Relaxed point defects in CsDySSe (R3m)

Each is one defect in a periodic cell, named by the atoms that it adds and removes. Nearby atoms may have rearranged, and its site needn't be the most stable one. Unless it was free, the lattice is the bulk crystal's, which may come from another functional.

S in place of one Cs atom (Cs11Dy12S13Se12, charge -3), relaxed in r2SCAN+rVV10:
48
Lattice="-8.2473 2.3808 -8.169 -2.0618 -8.3327 -8.169 -10.3091 1.1904 8.169" pbc="T T T"
Se -12.36 -4.775 -13.492
Dy -10.312 -3.572 -12.018
S -6.106 -5.97 -10.672
S -8.224 -2.307 -10.674
S -12.369 -2.306 -10.637
S -10.314 -5.957 -10.542
Cs -17.022 -4.766 -8.173
Cs -12.436 -4.672 -8.163
Cs -8.139 -4.702 -8.176
Cs -10.032 -0.732 -8.176
Se -8.144 -7.141 -5.655
Se -10.254 -3.487 -5.656
Se -14.528 -3.561 -5.633
Se -6.185 -3.574 -5.584
Se -12.321 0.029 -5.596
Se -18.583 -3.587 -5.323
Se -8.25 0.016 -5.321
Dy -10.305 -5.952 -4.073
Dy -14.421 -5.961 -4.034
Dy -12.388 -2.37 -4.036
Dy -4.128 -2.386 -4.007
Dy -14.433 1.167 -4.036
Dy -6.182 -5.948 -3.915
Dy -16.502 -2.39 -3.916
Dy -8.242 -2.385 -3.918
Dy -10.318 1.187 -3.836
Dy -6.183 1.189 -3.848
S -12.355 -4.72 -2.816
S -2.082 -1.205 -2.785
S -14.422 -1.185 -2.551
S -8.286 -4.788 -2.536
S -10.368 -1.271 -2.473
S -6.119 -1.228 -2.472
S -12.473 2.368 -2.467
S -12.352 -7.12 -0.054
Cs -14.198 -3.953 -0.004
Cs -10.574 -4.027 -0.006
Cs -6.186 -3.573 -0.002
Cs -12.496 -0.077 0.009
Cs -8.2 -0.106 0.005
Cs -3.584 0.012 -0.007
Cs -16.706 0.392 -0.005
Se -8.283 -2.474 2.536
Se -10.313 1.187 2.466
Se -12.378 -2.459 2.592
Se -14.502 1.216 2.592
Dy -10.309 -1.18 4.134
S -8.203 -0.009 5.359

S in place of one Cs atom (Cs11Dy12S13Se12, charge +2, atomic moments summing to 0.7 μB), relaxed in r2SCAN+rVV10:
48
Lattice="-8.2473 2.3808 -8.169 -2.0618 -8.3327 -8.169 -10.3091 1.1904 8.169" pbc="T T T"
S -10.291 -5.942 -14.368
Dy -10.311 -3.483 -12.022
S -10.315 -5.957 -10.782
S -6.189 -5.932 -10.758
S -12.394 -2.379 -10.758
S -8.229 -2.394 -10.758
Cs -16.604 -4.808 -8.265
Cs -10.281 -1.08 -8.285
Cs -8.243 -4.758 -8.202
Cs -12.374 -4.727 -8.182
Cs -14.405 -1.177 -8.164
Se -4.075 -7.206 -5.659
Se -18.623 -3.61 -5.666
Se -8.276 0.064 -5.659
Se -8.155 -7.128 -5.635
Se -14.511 -3.562 -5.616
Se -6.196 -3.58 -5.599
Se -10.251 -3.5 -5.634
Se -12.323 0.024 -5.587
Dy -14.419 -5.967 -4.021
Dy -10.353 -5.978 -4.042
Dy -12.354 -2.412 -4.048
Dy -4.092 -2.363 -4.041
Dy -14.448 1.219 -4.049
Dy -6.281 -5.892 -3.914
Dy -8.242 -2.495 -3.913
Dy -16.361 -2.305 -3.889
Dy -6.11 1.14 -3.854
Dy -10.405 1.132 -3.837
S -12.363 -4.764 -2.665
S -2.061 -1.191 -2.652
S -16.49 2.388 -2.666
S -14.39 -1.167 -2.571
S -10.299 -1.219 -2.567
S -6.194 -1.212 -2.586
S -12.389 2.405 -2.568
S -8.266 -4.774 -2.543
Cs -14.37 -3.646 -0.106
Cs -10.4 -3.647 -0.098
Cs -4.012 -0.033 -0.116
Cs -16.524 0.088 -0.106
Cs -12.397 -0.015 0.002
Cs -8.219 -0.021 -0.012
Se -10.307 1.19 2.522
Se -12.38 -2.454 2.568
Se -8.275 -2.455 2.553
Se -14.499 1.216 2.567
Dy -10.312 -1.173 4.149

S in place of one Cs atom (Cs11Dy12S13Se12, charge -2, atomic moments summing to 0.6 μB), relaxed in r2SCAN+rVV10:
48
Lattice="-8.2473 2.3808 -8.169 -2.0618 -8.3327 -8.169 -10.3091 1.1904 8.169" pbc="T T T"
Se -12.358 -4.777 -13.551
Dy -10.312 -3.574 -12.041
S -6.127 -5.966 -10.688
S -12.365 -2.32 -10.656
S -8.231 -2.326 -10.687
S -10.313 -5.956 -10.578
Cs -16.884 -4.762 -8.172
Cs -12.421 -4.691 -8.167
Cs -8.168 -4.717 -8.174
Cs -10.105 -0.847 -8.172
Se -8.165 -7.147 -5.636
Se -14.506 -3.56 -5.622
Se -6.177 -3.569 -5.588
Se -10.27 -3.5 -5.636
Se -12.336 0.018 -5.571
Se -18.58 -3.587 -5.384
Se -8.253 0.016 -5.381
Dy -10.303 -5.949 -4.065
Dy -14.425 -5.956 -4.032
Dy -12.39 -2.385 -4.013
Dy -4.122 -2.381 -3.997
Dy -14.443 1.173 -4.012
Dy -6.178 -5.947 -3.931
Dy -16.501 -2.385 -3.928
Dy -8.237 -2.38 -3.931
Dy -10.318 1.186 -3.858
Dy -6.187 1.187 -3.872
S -12.356 -4.75 -2.743
S -2.062 -1.192 -2.724
S -8.276 -4.781 -2.551
S -10.351 -1.259 -2.489
S -14.432 -1.192 -2.539
S -6.13 -1.217 -2.487
S -12.452 2.376 -2.486
S -12.358 -7.135 -0.025
Cs -14.255 -3.863 -0.002
Cs -10.502 -3.909 -0.003
Cs -6.183 -3.571 -0.004
Cs -12.463 -0.055 0.003
Cs -8.211 -0.083 0.001
Cs -3.723 0.004 -0.004
Cs -16.659 0.298 -0.001
Se -8.272 -2.452 2.547
Se -10.31 1.186 2.494
Se -12.379 -2.441 2.597
Se -14.487 1.21 2.595
Dy -10.306 -1.186 4.139
S -8.228 0.005 5.425

S in place of one Dy atom (Cs12Dy11S13Se12, charge +1), loosely relaxed in r2SCAN+rVV10:
48
Lattice="-8.2473 2.3808 -8.169 -2.0618 -8.3327 -8.169 -10.3091 1.1904 8.169" pbc="T T T"
Dy -10.316 -3.585 -12.187
S -10.315 -5.959 -10.749
S -6.234 -5.941 -10.714
S -12.313 -2.353 -10.717
S -8.264 -2.431 -10.713
Cs -12.407 -4.753 -8.255
Cs -16.541 -4.73 -8.243
Cs -8.226 -4.749 -8.235
Cs -10.305 -1.218 -8.18
Cs -4.148 -4.73 -8.121
Cs -14.409 -1.179 -8.143
Cs -6.171 -1.227 -8.123
Se -4.197 -7.132 -5.575
Se -18.564 -3.581 -5.592
Se -14.427 -3.588 -5.577
Se -8.273 -0.072 -5.574
Se -12.407 -0.024 -5.552
Se -8.502 -6.988 -5.463
Se -10.298 -3.872 -5.461
Se -6.185 -3.575 -5.548
S -10.287 -5.945 -4.452
Dy -16.518 -2.394 -4.004
Dy -4.065 -2.348 -3.997
Dy -10.337 1.172 -4.002
Dy -6.197 1.185 -4.017
Dy -14.449 -5.868 -3.858
Dy -6.149 -5.862 -3.862
Dy -12.456 -2.424 -3.864
Dy -8.148 -2.399 -3.862
Dy -14.51 1.133 -3.866
S -10.316 -1.212 -2.579
S -12.391 2.381 -2.578
S -12.517 -4.681 -2.473
S -8.11 -4.686 -2.498
S -14.462 -1.21 -2.516
S -6.132 -1.159 -2.546
S -2.041 -1.181 -2.535
S -16.495 2.221 -2.478
Cs -10.302 -3.633 -0.075
Cs -8.255 -0.042 -0.087
Cs -12.338 -7.124 -0.049
Cs -12.321 0.025 -0.034
Cs -4.143 0.012 -0.014
Se -8.256 -2.37 2.59
Se -12.3 -2.325 2.592
Se -14.346 1.221 2.59
Se -10.033 1.343 2.715
Dy -10.242 -1.25 4.312

S in place of one Dy atom (Cs12Dy11S13Se12, charge -1), relaxed in r2SCAN+rVV10:
48
Lattice="-8.2473 2.3808 -8.169 -2.0618 -8.3327 -8.169 -10.3091 1.1904 8.169" pbc="T T T"
Dy -10.328 -3.591 -12.146
S -10.328 -5.964 -10.705
S -6.248 -5.948 -10.708
S -12.302 -2.362 -10.672
S -8.283 -2.438 -10.713
Cs -8.277 -4.774 -8.187
Cs -16.561 -4.744 -8.242
Cs -10.289 -1.127 -8.182
Cs -12.373 -4.786 -8.146
Cs -4.234 -4.744 -8.106
Cs -6.228 -1.301 -8.107
Cs -14.339 -1.133 -8.105
Se -8.169 -7.116 -5.56
Se -18.577 -3.579 -5.58
Se -14.449 -3.578 -5.576
Se -10.246 -3.502 -5.573
Se -4.179 -7.142 -5.538
Se -6.201 -3.584 -5.487
Se -12.397 -0.01 -5.498
Se -8.273 -0.042 -5.53
S -10.272 -5.925 -5.433
Dy -16.534 -2.403 -3.978
Dy -4.095 -2.363 -3.962
Dy -6.205 1.191 -3.978
Dy -14.423 -5.906 -3.902
Dy -12.439 -2.445 -3.865
Dy -14.527 1.16 -3.86
Dy -10.338 1.18 -3.948
Dy -6.179 -5.883 -3.807
Dy -8.187 -2.412 -3.811
S -14.482 -1.222 -2.537
S -10.331 -1.192 -2.513
S -2.065 -1.189 -2.522
S -6.14 -1.135 -2.507
S -12.392 2.364 -2.509
S -12.601 -4.656 -2.43
S -8.035 -4.639 -2.388
S -16.52 2.133 -2.423
Cs -12.32 -7.11 -0.07
Cs -10.327 -3.633 -0.075
Cs -12.468 -0.054 -0.027
Cs -8.275 0.015 0.027
Cs -4.074 -0.002 -0.015
Se -12.368 -2.397 2.614
Se -8.265 -2.391 2.593
Se -10.475 1.091 2.564
Se -14.447 1.199 2.61
Dy -10.263 -1.202 4.272

S in place of one Dy atom (Cs12Dy11S13Se12, charge -3), relaxed in r2SCAN+rVV10:
48
Lattice="-8.2473 2.3808 -8.169 -2.0618 -8.3327 -8.169 -10.3091 1.1904 8.169" pbc="T T T"
Dy -10.281 -3.539 -12.127
S -10.272 -5.93 -10.681
S -6.18 -5.929 -10.722
S -12.292 -2.357 -10.685
S -8.229 -2.379 -10.726
Cs -16.485 -4.73 -8.231
Cs -10.229 -1.085 -8.163
Cs -8.272 -4.772 -8.083
Cs -12.279 -4.706 -8.135
Cs -4.31 -4.724 -8.088
Cs -6.245 -1.367 -8.09
Cs -14.277 -1.1 -8.126
Se -8.094 -7.175 -5.599
Se -18.535 -3.556 -5.589
Se -14.4 -3.58 -5.603
Se -10.256 -3.407 -5.606
Se -4.067 -7.129 -5.538
Se -6.185 -3.571 -5.479
Se -12.315 0.031 -5.512
Se -8.208 0.045 -5.538
S -11.682 -6.677 -4.43
Dy -14.255 -5.927 -3.964
Dy -16.497 -2.376 -3.983
Dy -12.31 -2.437 -3.958
Dy -4.094 -2.365 -3.96
Dy -10.272 1.214 -3.951
Dy -6.146 1.204 -3.959
Dy -14.444 1.268 -3.959
Dy -6.252 -5.947 -3.907
Dy -8.276 -2.441 -3.906
S -14.469 -1.215 -2.66
S -2.046 -1.178 -2.56
S -10.285 -1.14 -2.482
S -6.126 -1.129 -2.522
S -12.317 2.379 -2.481
S -8 -4.619 -2.374
S -12.638 -4.476 -2.274
S -16.379 2.01 -2.283
Cs -12.686 -0.18 -0.229
Cs -12.256 -7.073 -0.116
Cs -10.278 -3.572 -0.059
Cs -8.137 0.041 0.019
Cs -3.997 0.016 0.009
Se -10.821 0.86 2.067
Se -12.374 -2.409 2.608
Se -8.235 -2.343 2.57
Se -14.457 1.203 2.606
Dy -10.187 -1.022 4.214

S in place of one Dy atom (Cs12Dy11S13Se12, charge -5), loosely relaxed in r2SCAN+rVV10:
48
Lattice="-8.2473 2.3808 -8.169 -2.0618 -8.3327 -8.169 -10.3091 1.1904 8.169" pbc="T T T"
Dy -10.36 -3.529 -12.224
S -10.375 -5.932 -10.719
S -6.22 -5.801 -10.729
S -12.361 -2.297 -10.746
S -8.587 -2.65 -10.594
Cs -16.57 -4.743 -8.318
Cs -4.222 -4.692 -8.178
Cs -12.314 -4.565 -8.162
Cs -10.244 -1.005 -8.216
Cs -8.275 -4.808 -8.116
Cs -6.313 -1.369 -7.665
Se -7.924 -7.184 -5.795
Se -10.161 -3.361 -5.676
Se -4.111 -7.152 -5.614
Se -18.535 -3.477 -5.597
Se -14.52 -3.434 -5.641
Se -12.35 0.061 -5.555
Se -6.144 -3.6 -5.451
Se -8.261 0.123 -5.509
Dy -14.377 -5.793 -4.072
Dy -12.3 -2.458 -4.072
Dy -4.068 -2.326 -3.96
Dy -10.37 1.226 -3.974
Dy -6.309 -5.951 -3.95
Dy -8.259 -2.403 -3.892
Dy -6.186 1.334 -3.949
Dy -14.65 1.392 -3.909
Dy -16.547 -1.99 -3.745
S -14.161 -1.245 -2.66
S -2.008 -1.085 -2.631
S -12.634 -4.602 -2.471
S -10.276 -1.15 -2.521
S -6.121 -1.056 -2.541
S -12.378 2.435 -2.493
S -7.977 -4.545 -2.359
S -16.607 0.456 -2.386
Cs -10.37 -3.6 -0.131
Cs -12.552 -0.034 -0.09
Cs -3.911 0.024 -0.094
Cs -6.025 -3.384 0.024
Cs -8.245 0.159 0.054
Se -10.606 1.31 2.293
Se -8.298 -2.318 2.391
Se -12.375 -2.307 2.565
Se -14.498 1.277 2.609
Dy -10.093 -0.833 4.127
S -8.197 0.939 4.885
Cs -10.001 1.121 7.796

S in place of one Dy atom (Cs12Dy11S13Se12, charge -2, atomic moments summing to 0.6 μB), loosely relaxed in r2SCAN+rVV10:
48
Lattice="-8.2473 2.3808 -8.169 -2.0618 -8.3327 -8.169 -10.3091 1.1904 8.169" pbc="T T T"
Dy -10.317 -3.582 -12.126
S -10.31 -5.952 -10.686
S -6.248 -5.93 -10.676
S -12.296 -2.357 -10.682
S -8.264 -2.443 -10.677
Cs -16.546 -4.739 -8.247
Cs -10.274 -1.091 -8.153
Cs -8.344 -4.813 -8.052
Cs -12.365 -4.744 -8.125
Cs -4.241 -4.735 -8.106
Cs -6.221 -1.302 -8.106
Cs -14.306 -1.114 -8.112
Se -8.021 -7.223 -5.586
Se -18.552 -3.567 -5.567
Se -14.453 -3.58 -5.57
Se -10.269 -3.33 -5.589
Se -4.097 -7.138 -5.54
S -10.734 -6.204 -5.494
Se -6.182 -3.569 -5.5
Se -12.368 0.005 -5.493
Se -8.233 0.024 -5.534
Dy -16.507 -2.384 -3.961
Dy -6.197 1.193 -3.957
Dy -14.452 -5.869 -3.859
Dy -6.222 -5.923 -3.873
Dy -12.364 -2.437 -3.922
Dy -8.243 -2.428 -3.875
Dy -4.106 -2.367 -3.948
Dy -14.48 1.226 -3.921
Dy -10.314 1.193 -3.942
S -14.471 -1.213 -2.569
S -10.313 -1.168 -2.484
S -2.047 -1.18 -2.532
S -6.134 -1.132 -2.514
S -12.359 2.37 -2.481
S -12.608 -4.65 -2.42
S -8.01 -4.624 -2.378
S -16.517 2.125 -2.418
Cs -12.299 -7.097 -0.068
Cs -10.317 -3.624 -0.08
Cs -12.538 -0.095 -0.108
Cs -8.233 -0.002 0.042
Cs -4.029 -0.014 0.01
Se -10.626 1.008 2.49
Se -12.357 -2.384 2.62
Se -8.266 -2.391 2.598
Se -14.429 1.206 2.616
Dy -10.247 -1.244 4.312

S in place of one Dy atom (Cs12Dy11S13Se12, charge -4, atomic moments summing to 0.6 μB), loosely relaxed in r2SCAN+rVV10:
48
Lattice="-8.2473 2.3808 -8.169 -2.0618 -8.3327 -8.169 -10.3091 1.1904 8.169" pbc="T T T"
Dy -10.28 -3.509 -12.15
S -8.258 -2.372 -10.751
S -10.319 -5.909 -10.686
S -6.235 -5.913 -10.734
S -12.277 -2.316 -10.691
Cs -16.52 -4.719 -8.254
Cs -4.263 -4.753 -8.151
Cs -10.22 -1.044 -8.192
Cs -12.343 -4.669 -8.135
Cs -8.317 -4.743 -8.137
Cs -6.32 -1.6 -7.968
Se -7.786 -7.131 -5.85
Se -18.551 -3.545 -5.598
Se -14.465 -3.498 -5.642
Se -10.27 -3.401 -5.624
Se -4.03 -7.126 -5.549
Se -12.378 0.078 -5.505
Se -8.244 0.057 -5.536
Se -6.158 -3.585 -5.428
Dy -14.38 -5.879 -4.059
Dy -12.355 -2.405 -3.991
Dy -16.507 -2.329 -3.975
Dy -4.073 -2.34 -3.966
Dy -10.328 1.224 -3.956
Dy -6.201 1.224 -3.954
Dy -14.615 1.439 -3.975
Dy -6.225 -5.941 -3.927
Dy -8.296 -2.429 -3.904
S -14.463 -1.18 -2.667
S -1.989 -1.115 -2.62
S -12.638 -4.596 -2.467
S -10.315 -1.137 -2.486
S -6.146 -1.107 -2.517
S -12.373 2.418 -2.511
S -7.991 -4.598 -2.386
S -16.48 1.708 -1.941
Cs -12.259 -7.046 -0.137
Cs -10.335 -3.586 -0.112
Cs -12.682 -0.075 -0.137
Cs -3.884 -0.051 -0.095
Cs -6.04 -3.431 0.028
Cs -8.24 0.133 0.157
Se -10.749 1.175 2.253
Se -8.26 -2.412 2.517
Se -12.363 -2.355 2.583
Se -14.545 1.21 2.589
Dy -10.106 -0.935 4.167
S -8.237 0.954 4.245

Se in place of one Cs atom (Cs11Dy12S12Se13, charge +1), relaxed in r2SCAN+rVV10:
48
Lattice="-8.2473 2.3808 -8.169 -2.0618 -8.3327 -8.169 -10.3091 1.1904 8.169" pbc="T T T"
Se -10.317 -5.055 -15.194
Se -12.241 -4.961 -13.797
Dy -10.301 -3.512 -12.029
S -6.26 -5.909 -10.828
S -8.23 -2.392 -10.754
S -10.31 -5.963 -10.731
S -12.367 -2.406 -10.735
Cs -16.561 -4.838 -8.261
Cs -12.385 -4.751 -8.189
Cs -8.242 -4.745 -8.203
Cs -14.406 -1.218 -8.161
Cs -10.214 -1.041 -8.185
Se -8.17 -7.122 -5.623
Se -18.69 -3.769 -5.643
Se -14.52 -3.576 -5.604
Se -10.312 -3.581 -5.617
Se -6.177 -3.592 -5.596
Se -12.339 -0.019 -5.574
Se -8.253 -0.056 -5.498
Dy -14.447 -5.97 -3.993
Dy -10.363 -5.977 -4.005
Dy -12.374 -2.446 -4.017
Dy -8.26 -2.433 -3.99
Dy -4.087 -2.397 -4.005
Dy -14.416 1.226 -4.034
Dy -6.275 -5.865 -3.932
Dy -16.372 -2.271 -3.908
Dy -10.289 1.007 -3.874
Dy -6.219 1.012 -3.883
S -12.388 -4.786 -2.604
S -8.255 -4.802 -2.558
S -14.415 -1.16 -2.551
S -2.059 -1.193 -2.613
S -16.473 2.378 -2.632
S -12.309 2.414 -2.646
S -10.329 -1.294 -2.515
S -6.174 -1.291 -2.519
Cs -14.437 -3.597 -0.075
Cs -10.326 -3.64 -0.055
Cs -4.016 -0.01 -0.101
Cs -12.397 -0.009 -0.005
Cs -8.23 -0.025 0.003
Cs -16.594 0.154 -0.015
Se -10.326 1.181 2.545
Se -12.359 -2.456 2.59
Se -8.252 -2.41 2.567
Se -14.467 1.167 2.592
Dy -10.302 -1.159 4.179

Se in place of one Cs atom (Cs11Dy12S12Se13, charge +3), loosely relaxed in r2SCAN+rVV10:
48
Lattice="-8.2473 2.3808 -8.169 -2.0618 -8.3327 -8.169 -10.3091 1.1904 8.169" pbc="T T T"
Se -10.33 -5.955 -14.823
Dy -10.315 -3.442 -11.979
S -10.322 -5.959 -10.833
S -6.189 -5.907 -10.764
S -12.416 -2.395 -10.756
S -8.21 -2.411 -10.766
Cs -10.294 -1.12 -8.287
Cs -16.575 -4.817 -8.241
Cs -8.258 -4.771 -8.201
Cs -12.359 -4.736 -8.172
Cs -14.4 -1.172 -8.143
Se -3.984 -7.244 -5.706
Se -18.757 -3.681 -5.704
Se -8.255 0.188 -5.715
Se -8.151 -7.116 -5.614
Se -14.512 -3.56 -5.601
Se -6.212 -3.589 -5.593
Se -10.236 -3.506 -5.615
Se -12.301 0.036 -5.58
Dy -14.405 -5.967 -3.999
Dy -10.379 -5.996 -4.02
Dy -12.34 -2.419 -4.046
Dy -4.102 -2.369 -4.03
Dy -14.447 1.231 -4.047
Dy -6.32 -5.879 -3.882
Dy -8.25 -2.544 -3.881
Dy -16.298 -2.271 -3.862
Dy -10.433 1.12 -3.79
Dy -6.073 1.124 -3.812
S -12.358 -4.76 -2.633
S -10.276 -1.224 -2.574
S -6.224 -1.219 -2.592
S -2.069 -1.197 -2.628
S -14.349 -1.146 -2.562
S -16.484 2.384 -2.634
S -12.386 2.423 -2.57
S -8.285 -4.787 -2.518
Cs -14.387 -3.609 -0.103
Cs -10.392 -3.607 -0.076
Cs -16.497 0.046 -0.104
Cs -4.055 -0.03 -0.119
Cs -12.382 -0.007 0.021
Cs -8.217 -0.003 0
Se -10.311 1.185 2.536
Se -12.383 -2.453 2.591
Se -8.275 -2.459 2.568
Se -14.498 1.214 2.591
Dy -10.307 -1.164 4.17

Se in place of one Cs atom (Cs11Dy12S12Se13, charge -1), loosely relaxed in r2SCAN+rVV10:
48
Lattice="-8.2473 2.3808 -8.169 -2.0618 -8.3327 -8.169 -10.3091 1.1904 8.169" pbc="T T T"
Dy -10.313 -3.541 -12.086
S -10.319 -5.935 -10.654
S -6.128 -5.931 -10.691
S -12.412 -2.316 -10.712
S -8.227 -2.349 -10.704
Cs -16.872 -4.78 -8.167
Cs -8.208 -4.76 -8.186
Cs -12.427 -4.707 -8.179
Cs -10.321 -1.212 -8.222
Se -8.222 1.355 -7.695
Se -8.198 -7.142 -5.63
Se -14.472 -3.56 -5.618
Se -10.286 -3.558 -5.609
Se -6.181 -3.572 -5.59
Se -12.35 0.023 -5.564
Se -8.261 0.224 -5.585
Se -4.127 -7.106 -5.438
Se -18.567 -3.528 -5.444
Dy -14.409 -5.954 -4.003
Dy -10.312 -5.98 -4.019
Dy -6.2 -5.934 -3.956
Dy -16.483 -2.355 -3.959
Dy -12.378 -2.389 -4.011
Dy -8.241 -2.437 -3.991
Dy -4.11 -2.343 -4.001
Dy -14.457 1.2 -4.009
Dy -10.392 1.271 -3.883
Dy -6.117 1.272 -3.899
S -2.069 -1.18 -2.652
S -16.488 2.379 -2.665
S -12.349 -4.758 -2.64
S -8.276 -4.718 -2.563
S -14.39 -1.186 -2.568
S -10.271 -1.183 -2.596
S -6.213 -1.161 -2.598
S -12.451 2.414 -2.494
Cs -14.314 -3.739 -0.003
Cs -10.42 -3.731 -0.001
Cs -6.188 -3.526 -0.014
Cs -16.442 -0.053 -0.05
Cs -12.398 -0.01 -0.006
Cs -8.204 -0.028 -0.023
Cs -3.75 -0.04 0.007
Se -10.303 1.196 2.534
Se -12.38 -2.387 2.583
Se -8.269 -2.396 2.566
Se -14.463 1.238 2.586
Dy -10.321 -1.178 4.202

Se in place of one Cs atom (Cs11Dy12S12Se13, charge -3), relaxed in r2SCAN+rVV10:
48
Lattice="-8.2473 2.3808 -8.169 -2.0618 -8.3327 -8.169 -10.3091 1.1904 8.169" pbc="T T T"
Se -12.365 -4.771 -13.5
Dy -10.311 -3.579 -12.025
S -6.112 -5.969 -10.68
S -8.227 -2.31 -10.678
S -12.365 -2.31 -10.64
S -10.313 -5.957 -10.542
Cs -16.969 -4.767 -8.173
Cs -12.434 -4.676 -8.162
Cs -8.145 -4.703 -8.177
Cs -10.059 -0.779 -8.177
Se -8.152 -7.139 -5.646
Se -14.524 -3.563 -5.631
Se -6.188 -3.577 -5.588
Se -10.255 -3.492 -5.646
Se -12.319 0.029 -5.598
Se -18.577 -3.587 -5.33
Se -8.251 0.011 -5.33
Dy -10.311 -5.955 -4.062
Dy -14.416 -5.963 -4.027
Dy -12.389 -2.366 -4.032
Dy -4.136 -2.386 -4.006
Dy -14.429 1.162 -4.032
Dy -6.18 -5.946 -3.916
Dy -16.502 -2.386 -3.922
Dy -8.238 -2.382 -3.92
Dy -6.19 1.188 -3.855
Dy -10.312 1.19 -3.845
S -12.356 -4.711 -2.809
S -2.091 -1.211 -2.785
S -8.285 -4.785 -2.536
S -10.365 -1.266 -2.476
S -14.423 -1.187 -2.545
S -6.121 -1.223 -2.467
S -12.464 2.367 -2.472
Se -12.353 -7.127 -0.057
Cs -10.548 -3.98 -0.004
Cs -14.22 -3.916 -0.005
Cs -6.185 -3.573 -0.004
Cs -12.489 -0.071 0.009
Cs -8.203 -0.101 0.005
Cs -3.639 0.01 -0.01
Cs -16.688 0.355 -0.004
Se -8.282 -2.465 2.536
Se -10.311 1.184 2.469
Se -12.379 -2.456 2.598
Se -14.499 1.219 2.596
Dy -10.307 -1.178 4.142
S -8.194 -0.015 5.362

Se in place of one Cs atom (Cs11Dy12S12Se13, charge +2, atomic moments summing to 0.6 μB), loosely relaxed in r2SCAN+rVV10:
48
Lattice="-8.2473 2.3808 -8.169 -2.0618 -8.3327 -8.169 -10.3091 1.1904 8.169" pbc="T T T"
Se -10.29 -5.943 -14.526
Dy -10.313 -3.476 -12.034
S -10.317 -5.957 -10.812
S -6.189 -5.933 -10.765
S -12.389 -2.384 -10.753
S -8.231 -2.395 -10.765
Cs -16.589 -4.812 -8.257
Cs -10.297 -1.088 -8.284
Cs -8.244 -4.76 -8.196
Cs -12.367 -4.73 -8.178
Cs -14.406 -1.177 -8.159
Se -4.132 -7.174 -5.669
Se -18.56 -3.575 -5.664
Se -8.274 0.006 -5.672
Se -8.175 -7.123 -5.603
Se -14.499 -3.573 -5.606
Se -6.199 -3.581 -5.593
Se -10.255 -3.519 -5.602
Se -12.325 0.023 -5.59
Dy -14.401 -5.97 -4.007
Dy -10.375 -5.992 -4.025
Dy -12.365 -2.407 -4.044
Dy -4.1 -2.37 -4.034
Dy -14.45 1.207 -4.045
Dy -6.278 -5.889 -3.913
Dy -8.238 -2.495 -3.912
Dy -16.354 -2.301 -3.896
Dy -10.415 1.128 -3.852
Dy -6.104 1.137 -3.863
S -12.361 -4.751 -2.645
S -14.389 -1.166 -2.561
S -10.293 -1.216 -2.573
S -6.196 -1.207 -2.584
S -2.068 -1.195 -2.642
S -16.48 2.381 -2.645
S -12.384 2.407 -2.574
S -8.272 -4.777 -2.549
Cs -14.375 -3.631 -0.101
Cs -10.398 -3.631 -0.089
Cs -4.027 -0.044 -0.115
Cs -16.514 0.075 -0.102
Cs -12.392 -0.013 0.002
Cs -8.218 -0.013 -0.009
Se -10.312 1.186 2.517
Se -12.375 -2.439 2.579
Se -8.279 -2.438 2.563
Se -14.484 1.212 2.581
Dy -10.308 -1.156 4.162

Se in place of one Cs atom (Cs11Dy12S12Se13, charge -2, atomic moments summing to 0.6 μB), relaxed in r2SCAN+rVV10:
48
Lattice="-8.2473 2.3808 -8.169 -2.0618 -8.3327 -8.169 -10.3091 1.1904 8.169" pbc="T T T"
Se -12.361 -4.786 -13.559
Dy -10.312 -3.582 -12.048
S -6.129 -5.975 -10.692
S -12.367 -2.331 -10.661
S -8.23 -2.338 -10.693
S -10.311 -5.963 -10.584
Cs -16.844 -4.777 -8.177
Cs -12.417 -4.703 -8.168
Cs -8.171 -4.725 -8.177
Cs -14.43 -1.2 -8.174
Cs -10.125 -0.887 -8.177
Se -8.17 -7.154 -5.636
Se -14.506 -3.57 -5.625
Se -6.18 -3.582 -5.589
Se -10.269 -3.511 -5.634
Se -12.333 0.007 -5.576
Se -18.575 -3.597 -5.389
Se -8.256 0 -5.383
Dy -10.306 -5.959 -4.064
Dy -14.424 -5.965 -4.032
Dy -12.392 -2.393 -4.015
Dy -4.122 -2.392 -4.003
Dy -14.439 1.162 -4.017
Dy -6.177 -5.958 -3.934
Dy -16.499 -2.394 -3.931
Dy -8.236 -2.392 -3.93
Dy -10.319 1.178 -3.861
Dy -6.188 1.174 -3.875
S -12.357 -4.753 -2.744
S -2.07 -1.203 -2.726
S -8.275 -4.792 -2.553
S -10.353 -1.268 -2.493
S -14.431 -1.199 -2.54
S -6.128 -1.23 -2.487
S -12.451 2.366 -2.486
Cs -14.268 -3.853 -0.005
Cs -10.487 -3.895 -0.007
Cs -12.461 -0.065 0.002
Cs -8.214 -0.087 -0.003
Cs -3.756 -0.008 -0.008
Cs -16.64 0.261 -0.005
Se -8.272 -2.459 2.546
Se -10.311 1.175 2.492
Se -12.379 -2.449 2.591
Se -14.485 1.202 2.594
Dy -10.31 -1.195 4.14
S -8.221 -0.009 5.419
Se -10.297 1.176 8.143
